Relaxed point defects in In2Sc2Ir4Ba5Sr7O24 (P2)

Each is one defect in a periodic cell, named by the atoms that it adds and removes. Nearby atoms may have rearranged, and its site needn't be the most stable one. Unless it was free, the lattice is the bulk crystal's, which may come from another functional.

In in place of one Ba atom (Ba9In5Ir8O48Sc4Sr14, charge +1), loosely relaxed in r2SCAN:
88
Lattice="-6.4128 0 9.502 7.3206 0 9.4998 -6.8667 9.8677 0.0011" pbc="T T T"
O -1.021 1.55 1.262
O -3.045 5.735 2.012
Ir -5.005 5.074 2.318
O -6.488 9.44 2.262
Ir -8.501 9.862 2.428
Ba -2.342 3.189 2.988
In 1.196 1.537 3.105
O -5.64 6.674 3.502
O -1.25 0.902 4.21
O -4.718 4.185 4.18
In -6.648 5.099 4.747
Sr -3.213 6.312 4.745
Sr -6.651 8.562 4.794
Sc -3.194 9.806 4.757
O 1.788 0.893 5.117
O -1.72 4.186 5.32
O -4.196 8.269 5.861
O -7.681 6.643 5.975
O -0.803 6.648 5.958
Ba -0.575 1.892 6.496
Ba -4.023 3.195 6.51
O -2.791 0.596 6.784
O 4.046 0.598 6.795
O -6.319 4.464 6.845
O 0.555 4.472 6.818
Ir -11.623 9.85 7.095
Ir -4.783 9.86 7.07
Ir -8.289 5.058 7.18
Ir -1.418 5.076 7.178
O -6.737 9.187 7.415
O -3.37 5.746 7.502
Sr -5.589 6.826 7.766
Sr -9.028 8.087 7.77
Sr -2.14 8.101 7.769
O -5.347 1.559 8.337
O 1.515 1.557 8.335
O -2.075 3.478 8.416
O -4.431 8.984 8.909
O -7.967 6.009 9.009
O -1.112 6.021 9.016
O -11.331 8.967 8.972
In -6.391 0.029 9.514
Sr -3.017 1.35 9.503
Sr 3.876 1.354 9.495
Ba -6.406 3.694 9.544
Ba 0.456 3.739 9.492
Sc -9.851 5.071 9.497
Sc -2.986 5.076 9.503
In -6.442 9.859 9.483
O -4.858 6.048 10.017
O 1.998 6.031 9.991
O -8.422 8.961 10.05
O -1.453 8.953 10.074
O -0.64 1.557 10.629
O -3.945 3.456 10.643
O 2.973 3.466 10.604
Sr -7.266 6.841 11.233
Sr -10.664 8.073 11.229
Sr -3.828 8.095 11.22
Sr -0.396 6.832 11.252
O -2.599 5.739 11.519
O -6.161 9.195 11.58
Ir -4.551 5.051 11.817
Ir -1.241 0.007 11.887
O -6.477 4.448 12.12
O -3.268 0.591 12.202
O 3.721 0.555 12.161
O 0.345 4.469 12.15
Ba 1.495 1.872 12.461
Ba -1.957 3.178 12.472
O -5.15 6.624 13.054
O -8.661 8.278 13.112
O -1.775 8.271 13.127
O -4.318 4.007 13.554
O -0.905 0.89 13.749
In -6.202 5.058 14.23
Sr -2.751 6.316 14.243
Sr -6.191 8.589 14.246
Sc -2.743 9.821 14.254
O 2.256 0.861 14.721
O -1.268 4.176 14.81
O -3.706 8.274 15.37
Ba -0.126 1.87 16.014
Ba -3.562 3.183 15.991
O -6.266 9.2 16.932
O -2.928 5.723 16.986
Sr -5.129 6.844 17.255
O -1.608 3.454 17.912

In in place of one Ba atom (Ba9In5Ir8O48Sc4Sr14, charge -1), loosely relaxed in r2SCAN:
88
Lattice="-6.4128 0 9.502 7.3206 0 9.4998 -6.8667 9.8677 0.0011" pbc="T T T"
In -6.876 9.846 0.037
O -1.192 1.489 1.083
O -3.046 5.729 2.016
O -6.571 9.181 2.118
Ir -4.995 5.049 2.329
In 1.095 1.609 3.009
Ba -2.277 3.137 2.976
O -5.617 6.636 3.538
O -4.698 4.158 4.19
O -1.413 0.826 4.289
Sr -3.191 6.291 4.741
Sr -6.661 8.589 4.743
Sc -3.214 9.802 4.749
In -6.637 5.078 4.76
O 1.784 0.842 5.2
O -1.694 4.173 5.311
O -4.169 8.245 5.875
O -7.652 6.635 5.986
O -0.777 6.649 5.954
Ba -0.558 1.867 6.47
Ba -4.01 3.174 6.525
O -2.808 0.587 6.824
O 4.055 0.586 6.806
O 0.567 4.461 6.837
O -6.305 4.445 6.869
Ir -11.633 9.836 7.121
Ir -4.768 9.831 7.087
Ir -8.275 5.051 7.2
Ir -1.399 5.068 7.166
O -6.735 9.167 7.419
O -3.357 5.743 7.464
Sr -5.579 6.822 7.756
Sr -9.024 8.088 7.782
Sr -2.147 8.09 7.772
O 1.506 1.544 8.333
O -5.343 1.541 8.371
O -2.047 3.472 8.39
O -4.443 8.955 8.946
O -7.959 6.006 9.023
O -1.062 6.023 8.992
O -11.311 8.94 8.971
Sr -3.019 1.349 9.538
Sr 3.854 1.325 9.497
Ba 0.443 3.713 9.499
Sc -9.837 5.055 9.514
Sc -2.962 5.106 9.484
In -6.432 9.848 9.49
Ba -6.378 3.665 9.619
O -4.848 6.048 9.969
O 2.006 5.998 9.995
O -1.529 8.883 10.073
O -8.414 8.953 10.054
O -3.845 3.551 10.547
O -0.64 1.55 10.646
O 2.974 3.447 10.61
Sr -7.25 6.86 11.238
Sr -10.685 8.076 11.24
Sr -3.813 8.092 11.229
Sr -0.377 6.825 11.25
O -2.559 5.757 11.499
O -6.114 9.203 11.566
Ir -4.525 5.121 11.811
Ir -8.084 9.845 11.905
Ir -1.237 9.818 11.914
O -6.524 4.616 12.137
O -3.196 0.56 12.202
O 3.671 0.557 12.2
O 0.347 4.444 12.169
Ba 1.47 1.873 12.486
Ba -2.03 3.175 12.495
O -5.134 6.711 13.026
O -8.653 8.253 13.123
O -1.782 8.241 13.158
O -4.205 4.289 13.697
O -0.898 0.868 13.774
In -6.16 5.09 14.224
Sr -6.191 8.59 14.249
Sr -2.738 6.314 14.271
Sc -2.783 9.795 14.268
O 2.22 0.862 14.755
O -1.237 4.153 14.832
O -3.73 8.243 15.411
Ba -3.576 3.177 15.978
Ba -0.12 1.858 16.059
O -2.912 5.722 17.006
O -6.279 9.176 16.953
Sr -5.124 6.833 17.264
O -1.613 3.451 17.913

In in place of one Sr atom (Ba10In5Ir8O48Sc4Sr13, charge +1), loosely relaxed in r2SCAN:
88
Lattice="-6.4128 0 9.502 7.3206 0 9.4998 -6.8667 9.8677 0.0011" pbc="T T T"
O -1.142 1.497 1.094
O -3.038 5.719 2.016
O -6.558 9.226 2.082
Ir -4.996 5.054 2.314
Ba -2.386 3.19 2.974
O -5.606 6.646 3.517
O -1.376 0.898 4.242
O -4.711 4.154 4.173
In -6.633 5.093 4.745
Sr -3.198 6.311 4.728
Sr -6.626 8.583 4.749
Sc -3.178 9.812 4.749
O 1.805 0.854 5.235
O -1.698 4.187 5.311
O -4.144 8.253 5.876
O -7.645 6.641 5.976
O -0.772 6.656 5.951
Ba -0.568 1.862 6.52
Ba -4.009 3.177 6.509
O -2.792 0.569 6.804
O 4.087 0.587 6.806
O -6.297 4.46 6.848
O 0.553 4.47 6.827
Ir -11.616 9.842 7.102
Ir -4.735 9.836 7.092
Ir -8.269 5.058 7.18
Ir -1.406 5.075 7.173
O -6.71 9.178 7.402
O -3.376 5.739 7.523
Sr -5.591 6.851 7.73
Sr -9.011 8.076 7.765
Sr -2.136 8.081 7.755
O 1.538 1.536 8.344
O -5.326 1.545 8.364
O -2.048 3.492 8.406
O -11.301 8.951 8.947
O -7.937 6.002 9.012
O -1.076 6.004 9.02
O -4.449 8.91 8.985
Sr -2.966 1.342 9.49
Sr 3.875 1.313 9.473
Ba -6.415 3.718 9.499
Ba 0.471 3.722 9.483
Sc -9.83 5.061 9.503
Sc -2.952 5.128 9.487
In -6.43 9.846 9.473
In 0.457 9.843 9.509
O 2.023 6.01 9.986
O -8.395 8.944 10.048
O -4.832 6.265 10.101
O -1.669 8.832 10.138
O -0.614 1.549 10.635
O 2.982 3.438 10.603
O -3.876 3.538 10.56
In -3.859 8.107 11.047
Sr -7.248 6.858 11.237
Sr -10.668 8.084 11.223
Sr -0.377 6.853 11.261
O -2.693 5.974 11.518
O -6.042 9.169 11.513
Ir -4.549 5.125 11.807
Ir -8.051 9.842 11.893
Ir -1.239 9.797 11.905
O 3.582 0.179 12.042
O -6.509 4.467 12.149
O 0.341 4.462 12.144
O -3.129 0.605 12.184
Ba 1.497 1.839 12.446
Ba -5.389 1.863 12.469
Ba -1.943 3.189 12.474
O -5.122 6.716 12.962
O -8.634 8.264 13.12
O -1.676 8.242 13.182
O -4.262 4.184 13.648
O -0.859 0.882 13.749
In -6.179 5.111 14.237
Sr -2.744 6.325 14.227
Sr -6.148 8.604 14.221
Sc -2.745 9.753 14.259
O 2.286 0.862 14.707
O -1.244 4.172 14.81
O -3.707 8.244 15.394
Ba -0.095 1.864 16.024
Ba -3.556 3.196 16.005
O -2.903 5.723 16.999
O -6.268 9.185 16.965
Sr -5.103 6.836 17.258
O -1.596 3.457 17.904

In in place of one Sr atom (Ba10In5Ir8O48Sc4Sr13, charge -1), loosely relaxed in r2SCAN:
88
Lattice="-6.4128 0 9.502 7.3206 0 9.4998 -6.8667 9.8677 0.0011" pbc="T T T"
O -1.061 1.554 1.124
O -3.041 5.743 2.012
O -6.539 9.189 2.055
Ir -4.994 5.078 2.321
Ba -2.387 3.187 2.985
O -5.615 6.667 3.525
O -1.318 0.881 4.243
O -4.707 4.187 4.194
In -6.639 5.111 4.749
Sr -6.642 8.607 4.748
Sr -3.214 6.313 4.762
Sc -3.203 9.809 4.794
O 1.773 0.879 5.253
O -1.707 4.175 5.322
O -0.791 6.657 5.942
O -4.196 8.259 5.899
O -7.665 6.667 5.971
Ba -0.605 1.847 6.561
Ba -4.015 3.153 6.551
O -2.825 0.556 6.67
O 4.052 0.61 6.846
O -6.308 4.48 6.842
O 0.549 4.457 6.845
Ir -4.772 9.853 7.117
Ir -8.285 5.079 7.177
Ir -1.415 5.093 7.175
O -6.738 9.188 7.442
O -3.374 5.759 7.489
Sr -5.593 6.857 7.765
Sr -2.146 8.102 7.764
Sr -9.049 8.158 7.806
O -5.429 1.528 8.272
O 1.518 1.554 8.374
O -2.046 3.531 8.411
O -11.375 8.835 8.861
O -7.963 6.017 9.009
O -1.089 6.048 9.002
O -4.441 8.954 8.962
Sr 3.89 1.336 9.499
In -2.977 1.393 9.502
Ba -6.407 3.722 9.488
Ba 0.441 3.722 9.508
Sc -9.846 5.09 9.5
Sc -2.979 5.107 9.499
In -6.43 9.837 9.533
O -4.871 6.046 9.995
O 2.003 6.015 9.989
O -1.516 8.955 10.034
O -8.317 8.835 10.138
O -3.914 3.528 10.584
O 2.976 3.478 10.592
O -0.532 1.528 10.725
Sr -0.366 6.856 11.234
Sr -3.813 8.1 11.231
Sr -10.644 8.155 11.191
Sr -7.236 6.828 11.266
O -2.585 5.758 11.508
O -6.072 9.172 11.62
Ir -4.544 5.092 11.821
Ir -1.185 9.853 11.879
Ir -8.044 9.823 11.957
O 3.724 0.61 12.146
O -6.507 4.457 12.154
O 0.35 4.478 12.155
O -3.132 0.558 12.324
Ba -5.353 1.849 12.44
Ba -1.947 3.157 12.444
Ba 1.495 1.882 12.48
O -5.166 6.657 13.055
O -1.763 8.259 13.097
O -8.642 8.248 13.175
O -4.249 4.177 13.675
O -0.877 0.882 13.798
Sr -2.741 6.313 14.237
Sc -2.754 9.81 14.201
In -6.185 5.095 14.25
Sr -6.187 8.599 14.251
O 2.239 0.879 14.698
O -1.25 4.187 14.802
O -3.73 8.248 15.324
Ba -0.13 1.881 16.02
Ba -3.574 3.187 16.007
Ir -4.325 9.823 16.542
O -6.298 9.171 16.878
O -2.918 5.743 16.986
Sr -5.134 6.83 17.233
O -1.617 3.478 17.902
In -5.94 9.837 18.965

In in place of one Sc atom (Ba10In5Ir8O48Sc3Sr14, charge -2), loosely relaxed in r2SCAN:
88
Lattice="-6.4128 0 9.502 7.3206 0 9.4998 -6.8667 9.8677 0.0011" pbc="T T T"
O -1.046 1.541 1.168
O -3.031 5.733 1.99
O -6.541 9.179 2.092
Ir -4.986 5.091 2.316
Ba -2.377 3.201 2.991
O -5.61 6.667 3.536
O -4.691 4.205 4.183
O -1.389 0.91 4.278
In -6.639 5.1 4.747
Sr -3.207 6.422 4.75
Sr -6.62 8.615 4.801
O -1.722 4.203 5.319
O 1.39 0.911 5.435
O -7.677 6.641 5.96
O -0.806 6.668 5.965
O -4.289 8.199 6.026
Ba 2.84 3.095 6.523
Ba -4.034 3.198 6.508
Ba -0.643 1.884 6.584
O -2.818 0.568 6.811
O -6.316 4.453 6.845
O 0.548 4.485 6.845
Ir -8.287 5.059 7.178
Ir -1.427 5.091 7.185
Ir -4.806 9.851 7.2
O 4.061 0.642 7.266
O -6.777 9.155 7.439
O -3.384 5.731 7.511
Sr -5.588 6.84 7.775
Sr -9.035 8.078 7.752
Sr -2.187 8.137 7.773
O -5.366 1.539 8.333
O 1.506 1.57 8.444
O -2.073 3.507 8.416
O -11.331 8.917 8.913
O -7.962 6.017 8.999
O -1.098 6.041 9.015
O -4.427 8.907 9.016
Sr -2.98 1.337 9.424
Ba -6.416 3.711 9.503
Ba 0.451 3.754 9.502
Sc -9.845 5.086 9.489
Sc -2.982 5.088 9.515
In -6.413 9.814 9.502
In 0.454 9.833 9.5
Sr 3.89 1.338 9.575
O -4.866 6.016 10.006
O 2.005 6.04 9.986
O -8.398 8.907 9.988
O -1.491 8.918 10.089
O -0.598 1.569 10.556
O -3.908 3.486 10.573
O 2.98 3.505 10.586
Sr -7.239 6.838 11.23
Sr -10.639 8.136 11.23
Sr -0.366 6.846 11.261
Sr -3.791 8.079 11.25
O -2.584 5.737 11.527
O -6.048 9.155 11.565
O -3.152 0.644 11.735
Ir -4.54 5.06 11.826
Ir -8.021 9.854 11.803
Ir -1.187 9.84 11.928
O 3.728 0.57 12.189
O -6.509 4.451 12.16
O 0.36 4.485 12.156
Ba 1.545 1.885 12.419
Ba -5.333 1.817 12.521
Ba -1.93 3.099 12.472
O -5.154 6.641 13.042
O -8.538 8.199 12.976
O -1.773 8.248 13.139
O -0.485 0.918 13.565
O -4.257 4.17 13.693
Sr -6.209 8.618 14.2
In -2.753 0.145 14.251
In -6.188 5.101 14.257
Sr -2.751 6.279 14.253
Sc -2.751 9.813 14.25
O 2.297 0.908 14.721
O -1.247 4.167 14.813
O -3.729 8.248 15.362
Ba -0.173 1.817 15.979
Ir -4.316 9.838 16.573
O -6.283 9.178 16.908
O -2.921 5.737 16.977
Sr -5.138 6.847 17.241
O -1.599 3.484 17.929

In in place of one Sc atom (Ba10In5Ir8O48Sc3Sr14, charge -1, atomic moments summing to 0.6 μB), loosely relaxed in r2SCAN:
88
Lattice="-6.4128 0 9.502 7.3206 0 9.4998 -6.8667 9.8677 0.0011" pbc="T T T"
O -1.072 1.556 1.163
O -3.035 5.735 2.005
O -6.55 9.18 2.096
Ir -4.992 5.08 2.318
Ba -2.392 3.192 2.986
O -5.599 6.669 3.527
O -4.691 4.186 4.177
O -1.339 0.883 4.276
Sr -3.205 6.344 4.75
In -6.637 5.104 4.752
Sr -6.635 8.595 4.769
In -3.206 9.837 4.751
O 1.696 0.888 5.31
O -1.719 4.182 5.324
O -7.678 6.655 5.977
O -0.814 6.667 5.973
O -4.234 8.235 5.966
Ba -4.025 3.192 6.508
Ba -0.579 1.868 6.552
O -2.807 0.598 6.805
O 4.039 0.62 6.946
O -6.316 4.457 6.859
O 0.551 4.478 6.853
Ir -11.628 9.847 7.086
Ir -8.286 5.066 7.182
Ir -1.422 5.08 7.182
Ir -4.788 9.85 7.154
O -6.757 9.172 7.432
O -3.379 5.735 7.497
Sr -5.588 6.843 7.767
Sr -9.021 8.095 7.764
Sr -2.164 8.109 7.775
O -5.339 1.555 8.34
O 1.522 1.57 8.399
O -2.067 3.481 8.406
O -11.293 8.94 8.928
O -7.962 6.016 9.009
O -1.101 6.036 9.011
O -4.432 8.933 8.983
Sr -2.975 1.333 9.487
Sr 3.889 1.334 9.511
Ba -6.418 3.715 9.502
Ba 0.45 3.739 9.502
Sc -9.845 5.08 9.5
Sc -2.98 5.082 9.503
In -6.412 9.837 9.502
In 0.453 9.842 9.5
O -4.865 6.014 9.994
O 2.008 6.032 9.988
O -8.392 8.933 10.02
O -1.532 8.94 10.075
O -0.611 1.57 10.605
O -3.901 3.471 10.586
O 2.971 3.479 10.591
Sr -7.24 6.841 11.237
Sr -10.663 8.107 11.226
Sr -3.806 8.096 11.235
Sr -0.377 6.849 11.251
O -2.585 5.738 11.515
O -6.068 9.174 11.572
Ir -4.54 5.067 11.821
Ir -8.037 9.85 11.849
Ir -1.197 9.847 11.916
O -3.13 0.62 12.057
O -6.51 4.458 12.146
O 0.355 4.478 12.147
O 3.715 0.599 12.196
Ba -5.369 1.854 12.486
Ba 1.487 1.872 12.454
Ba -1.936 3.172 12.479
O -5.151 6.656 13.027
O -8.591 8.235 13.037
O -1.781 8.263 13.135
O -0.79 0.892 13.691
O -4.247 4.173 13.683
Sr -6.197 8.596 14.236
In -6.19 5.105 14.251
Sr -2.75 6.309 14.252
Sc -2.752 9.824 14.25
O 2.247 0.88 14.723
O -1.258 4.168 14.822
O -3.724 8.262 15.365
Ba -0.134 1.851 16.019
Ba -3.57 3.169 16.017
O -6.275 9.179 16.905
O -2.921 5.736 16.989
Sr -5.127 6.851 17.253
O -1.606 3.47 17.914

In in place of one Ir atom (Ba10In5Ir7O48Sc4Sr14, charge -2), loosely relaxed in r2SCAN:
88
Lattice="-6.4128 0 9.502 7.3206 0 9.4998 -6.8667 9.8677 0.0011" pbc="T T T"
O -1.278 1.829 1.29
O -3.063 5.75 2.016
Ir -5.017 5.072 2.325
O -6.482 9.094 2.47
Ba -2.447 3.227 3.033
O -5.59 6.613 3.587
O -4.746 4.163 4.176
O -1.36 0.963 4.301
In -6.65 5.09 4.756
Sr -3.212 6.338 4.761
Sr -6.635 8.583 4.809
Sc -3.211 9.83 4.755
O 1.82 0.912 5.246
O -1.687 4.194 5.333
O -0.806 6.642 5.949
O -4.179 8.27 5.882
O -7.649 6.633 5.994
Ba -0.562 1.875 6.523
Ba -3.976 3.202 6.484
O -2.743 0.596 6.816
O 4.067 0.596 6.825
O -6.304 4.457 6.843
O 0.573 4.482 6.851
Ir -11.565 9.853 7.025
Ir -4.76 9.853 7.104
Ir -8.277 5.052 7.185
Ir -1.4 5.078 7.186
O -6.726 9.194 7.417
O -3.357 5.75 7.495
Sr -5.564 6.827 7.775
Sr -8.98 8.085 7.751
Sr -2.101 8.12 7.812
O -5.174 1.675 8.198
O 1.533 1.551 8.371
O -2.047 3.484 8.422
O -11.056 8.881 8.812
O -4.506 8.92 8.933
O -7.957 6.003 9.016
O -1.079 6.006 9.018
Sr -2.981 1.315 9.456
Sr 3.889 1.338 9.515
Ba -6.415 3.678 9.5
Ba 0.454 3.742 9.495
Sc -9.853 5.077 9.503
Sc -2.976 5.081 9.509
In -6.424 9.838 9.501
O -4.871 6.006 9.999
O 1.999 6.03 9.994
O -1.865 8.751 10.149
O -8.369 8.929 10.066
O -0.626 1.546 10.635
O -3.897 3.464 10.595
O 2.938 3.486 10.569
Sr -7.276 6.827 11.243
Sr -0.399 6.856 11.245
Sr -10.733 8.132 11.222
Sr -3.879 8.079 11.252
O -2.587 5.697 11.521
O -6.126 9.173 11.583
Ir -4.551 5.052 11.827
In -1.156 9.848 11.816
Ir -8.077 9.848 11.906
O 0.331 4.477 12.146
O -3.154 0.614 12.191
O 3.631 0.584 12.211
O -6.527 4.487 12.168
Ba -5.399 1.85 12.47
Ba 1.47 1.856 12.469
Ba -1.951 3.174 12.479
O -5.162 6.635 13.037
O -8.663 8.268 13.129
O -1.787 8.232 13.204
O -4.259 4.154 13.686
O -0.901 0.887 13.767
Sr -6.181 8.593 14.218
Sc -2.736 9.828 14.229
In -6.181 5.102 14.255
Sr -2.747 6.311 14.255
O 2.248 0.912 14.707
O -1.251 4.161 14.82
O -3.722 8.243 15.34
Ba -0.084 1.829 16.032
Ba -3.549 3.179 16.02
O -6.23 9.127 16.62
O -2.909 5.725 16.992
Sr -5.092 6.89 17.248
O -1.625 3.465 17.898
In -5.855 9.825 18.879

In in place of one Ir atom (Ba10In5Ir7O48Sc4Sr14, charge -1, atomic moments summing to 0.8 μB), loosely relaxed in r2SCAN:
88
Lattice="-6.4128 0 9.502 7.3206 0 9.4998 -6.8667 9.8677 0.0011" pbc="T T T"
O -1.163 1.705 1.185
O -3.048 5.743 2.011
Ir -5.001 5.068 2.321
O -6.484 9.124 2.271
Ba -2.424 3.229 3.001
O -5.596 6.627 3.563
O -4.724 4.165 4.18
O -1.349 0.948 4.298
Sc -3.204 9.826 4.749
In -6.643 5.095 4.756
Sr -3.21 6.322 4.755
Sr -6.615 8.576 4.793
O 1.808 0.893 5.232
O -1.701 4.189 5.319
O -4.178 8.267 5.872
O -7.645 6.644 5.99
O -0.801 6.65 5.963
Ba -0.566 1.875 6.534
Ba -4 3.182 6.499
O -2.774 0.593 6.824
O 4.063 0.599 6.811
O -6.308 4.459 6.843
O 0.564 4.477 6.849
Ir -11.602 9.849 7.077
Ir -4.761 9.85 7.096
Ir -8.279 5.064 7.182
Ir -1.409 5.071 7.18
O -6.728 9.189 7.417
O -3.366 5.742 7.489
Sr -5.574 6.84 7.762
Sr -9.005 8.094 7.762
Sr -2.125 8.104 7.782
O -5.266 1.597 8.298
O 1.533 1.548 8.362
O -2.059 3.473 8.408
O -11.188 8.916 8.887
O -4.476 8.93 8.933
O -7.96 6.018 9.011
O -1.08 5.996 9.011
Sr -2.986 1.319 9.484
Sr 3.874 1.351 9.468
Ba -6.411 3.704 9.494
Ba 0.454 3.72 9.497
Sc -9.847 5.078 9.497
Sc -2.972 5.079 9.5
In -6.422 9.837 9.5
O -4.861 6.017 9.992
O 2.004 6.015 9.99
O -1.709 8.827 10.073
O -8.389 8.938 10.063
O -0.627 1.546 10.637
O -3.89 3.472 10.594
O 2.957 3.477 10.574
Sr -7.257 6.837 11.247
Sr -0.368 6.81 11.228
Sr -10.699 8.113 11.221
Sr -3.862 8.076 11.225
O -2.582 5.719 11.509
O -6.117 9.171 11.579
Ir -4.542 5.067 11.821
Ir -8.072 9.847 11.906
In -1.191 9.843 11.872
O 0.347 4.472 12.149
O -3.148 0.617 12.195
O 3.636 0.582 12.205
O -6.517 4.484 12.16
Ba -5.362 1.892 12.469
Ba 1.468 1.86 12.47
Ba -1.934 3.188 12.476
O -5.16 6.648 13.035
O -8.658 8.264 13.127
O -1.779 8.229 13.198
O -4.253 4.17 13.681
O -0.885 0.877 13.771
Sr -6.18 8.596 14.246
In -6.185 5.106 14.254
Sr -2.75 6.315 14.262
Sc -2.759 9.821 14.269
O 2.239 0.892 14.73
O -1.25 4.169 14.82
O -3.734 8.252 15.367
Ba -3.564 3.185 16.012
Ba -0.098 1.847 16.052
O -6.253 9.164 16.797
O -2.913 5.739 16.99
Sr -5.117 6.872 17.265
O -1.625 3.472 17.892
In -5.931 9.829 18.978

Sr in place of one Sc atom (Ba20In8Ir16O96Sc7Sr29, charge -1), relaxed in r2SCAN:
176
Lattice="-13.7334 0 0.0022 -6.4128 9.8677 9.502 6.4128 9.8677 -9.502" pbc="T T T"
In 6.385 9.838 -9.469
Sr 2.14 8.094 -7.765
Sr -4.722 8.093 -7.746
O -7.026 9.18 -7.393
O -0.147 9.18 -7.419
Ir -2.111 9.846 -7.086
Ir 4.739 9.848 -7.08
O -4.069 10.462 -6.795
O 2.784 10.464 -6.807
Ba -6.3 11.734 -6.53
Ba 0.564 11.735 -6.529
O -6.072 6.649 -5.963
O 0.795 6.651 -5.961
O -9.563 8.26 -5.861
O -2.688 8.263 -5.861
O -5.166 14.043 -5.316
O 1.703 14.049 -5.321
O -8.66 10.75 -5.224
O -1.788 10.75 -5.227
In -7.101 5.089 -4.75
Sr 3.206 6.302 -4.751
Sr -0.225 8.598 -4.751
Sc 3.206 9.822 -4.751
In -0.22 5.089 -4.749
Sr -3.66 6.308 -4.75
Sr -7.096 8.598 -4.748
Sc -3.661 9.824 -4.75
O -5.534 10.75 -4.272
O 1.339 10.75 -4.275
O -9.024 14.049 -4.179
O -2.155 14.043 -4.184
O -4.633 8.263 -3.639
O 2.242 8.26 -3.639
O -1.25 6.649 -3.537
O -8.116 6.651 -3.539
Ba -4.476 3.174 -2.986
Ba -7.885 11.735 -2.971
Ba -1.021 11.733 -2.97
Ba -11.325 13.059 -2.983
Ba -4.465 13.054 -2.984
Ba -11.354 3.168 -2.949
O -6.769 4.459 -2.654
O -10.105 10.464 -2.693
O -3.252 10.462 -2.705
O -6.758 14.345 -2.66
O 0.099 14.334 -2.664
O 0.099 4.473 -2.648
Ir -12.06 9.848 -2.42
Ir -5.21 9.846 -2.414
Ir -8.737 5.072 -2.318
Ir -1.875 5.069 -2.327
Ir -8.733 14.935 -2.311
Ir -1.871 14.939 -2.322
O -7.174 9.18 -2.08
O -0.295 9.18 -2.106
O -10.69 5.744 -2.009
O -3.831 5.738 -2.026
O -10.69 15.571 -1.979
O -3.828 15.604 -2.01
Sr -6.031 6.837 -1.751
Sr -2.599 8.093 -1.753
Sr 0.842 6.841 -1.75
Sr -9.461 8.094 -1.734
Sr -6.046 16.716 -1.75
Sr 0.822 16.702 -1.72
O -12.631 11.42 -1.156
O -5.805 1.542 -1.142
O -12.7 1.569 -1.072
O -9.378 3.493 -1.073
O -2.53 3.477 -1.087
O -5.792 11.41 -1.145
O -9.364 13.329 -1.085
O -2.509 13.346 -1.096
O -11.725 8.939 -0.578
O -4.882 8.929 -0.579
O -4.905 18.809 -0.551
O -8.415 6.033 -0.493
O -1.561 6.023 -0.51
O -8.412 15.887 -0.481
O -1.556 15.89 -0.488
O -11.783 18.804 -0.484
Sr -10.313 1.336 0.023
Sr -3.451 1.328 0.004
Ba -6.877 3.73 -0.002
Ba -0.015 3.741 0.013
Sc -10.298 5.085 0.004
Sc -3.444 5.075 -0.01
In -13.705 9.838 -0.03
In -6.847 9.833 0.006
Sr -10.282 11.196 -0.001
Sr -3.421 11.203 -0.021
Ba -13.719 13.608 -0.011
Ba -6.857 13.597 0.005
Sc -10.29 14.943 0.013
Sc -3.436 14.953 -0.001
In -6.886 19.7 -0.004
O -12.178 6.022 0.49
O -5.322 6.019 0.484
O -1.951 8.937 0.487
O -12.173 15.891 0.512
O -5.319 15.901 0.495
O -8.829 8.942 0.553
O -8.852 18.797 0.581
O -2.009 18.807 0.58
O -7.941 1.543 1.148
O -11.225 3.479 1.099
O -4.37 3.461 1.087
O -7.929 11.41 1.144
O -1.033 11.437 1.075
O -11.204 13.344 1.09
O -4.355 13.361 1.075
O -1.102 1.552 1.158
Sr -14.555 6.834 1.722
Sr -11.111 8.091 1.72
Sr -4.217 8.105 1.697
Sr -7.688 6.849 1.752
Sr -14.575 16.708 1.752
Sr -7.703 16.705 1.754
O -9.905 5.737 2.013
O -3.043 5.703 1.981
O -13.366 9.171 2.032
O -9.903 15.606 2.029
O -3.044 15.612 2.012
O -6.54 9.178 2.081
Ir -11.863 5.071 2.325
Ir -5.001 5.068 2.314
Ir -1.597 9.851 2.318
Ir -11.859 14.936 2.33
Ir -4.997 14.94 2.321
Ir -8.514 9.841 2.407
O -3.586 10.53 2.414
O -13.833 4.466 2.667
O -6.976 4.477 2.663
O -10.467 10.446 2.678
O -13.832 14.341 2.651
O -6.965 14.327 2.657
Ba -12.672 11.734 2.947
Ba -9.269 3.187 2.986
Ba -2.409 3.191 2.986
Ba -5.827 11.712 2.983
Ba -9.258 13.041 2.988
Ba -2.38 13.036 2.951
O -12.466 6.655 3.536
O -5.6 6.664 3.524
O -15.823 8.134 3.45
O -9.103 8.257 3.627
O -14.836 10.814 4.146
O -11.577 14.042 4.195
O -4.7 14.035 4.181
O -8.234 10.75 4.27
Sr -13.498 8.607 4.7
In -13.513 5.121 4.753
In -6.634 5.121 4.752
Sr -10.073 6.316 4.752
Sr -3.207 6.339 4.751
Sr -6.648 8.607 4.805
Sc -10.073 9.814 4.752
Sr -3.207 9.835 4.751
O -11.912 10.75 5.235
O -15.446 14.035 5.323
O -8.57 14.042 5.31
O -5.311 10.814 5.359
O -11.043 8.257 5.878
O -14.547 6.664 5.981
O -7.681 6.655 5.968
O -4.324 8.134 6.054
Ba -14.319 11.712 6.522
Ba -7.475 11.734 6.558
O -9.68 10.446 6.826
Ir -11.632 9.84 7.097
O -16.56 10.53 7.09
Ir -18.55 9.851 7.187
O -13.607 9.178 7.423
O -6.78 9.171 7.473
Sr -15.929 8.105 7.808
Sr -9.036 8.091 7.785
